Relaxed point defects in Sc2Co3Ge (P63/mmc)

Each is one defect in a periodic cell, named by the atoms that it adds and removes. Nearby atoms may have rearranged, and its site needn't be the most stable one. Unless it was free, the lattice is the bulk crystal's, which may come from another functional.

One interstitial H atom (Co18Ge6HSc12, net moment 21.5 μB), relaxed in r2SCAN with the lattice free:
37
Lattice="0 0 8.1833 0.0071 8.5833 0 -7.4369 4.2855 0" pbc="T T T"
Sc -4.958 2.86 0.509
Sc -7.404 7.167 0.465
Sc -2.474 7.154 0.509
H -1.047 2.258 1.989
Co -2.584 2.811 1.989
Co -6.119 5.007 1.989
Co -3.769 5.036 1.989
Co -1.195 5.074 1.989
Co -4.956 7.082 1.989
Co 0.005 7.095 1.989
Co -1.33 9.234 1.989
Co -6.254 9.33 1.989
Co -3.69 9.312 1.989
Sc -4.958 2.86 3.47
Sc -7.404 7.167 3.514
Sc -2.474 7.154 3.47
Ge -0.002 0.014 4.038
Ge -2.468 4.286 4.038
Ge -4.961 8.578 4.042
Sc -4.95 5.715 4.603
Sc 0.002 5.733 4.603
Sc -2.488 10.005 4.606
Co -0.001 1.498 6.081
Co -3.778 3.542 6.081
Co -1.183 3.544 6.081
Co -2.484 5.781 6.081
Co -6.253 7.832 6.081
Co -3.66 7.835 6.081
Co -1.294 7.834 6.081
Co -4.954 10.076 6.081
Co -6.144 12.122 6.081
Sc -4.95 5.715 7.56
Sc 0.002 5.733 7.56
Sc -2.488 10.005 7.556
Ge -0.002 0.014 8.124
Ge -2.468 4.286 8.124
Ge -4.961 8.578 8.12
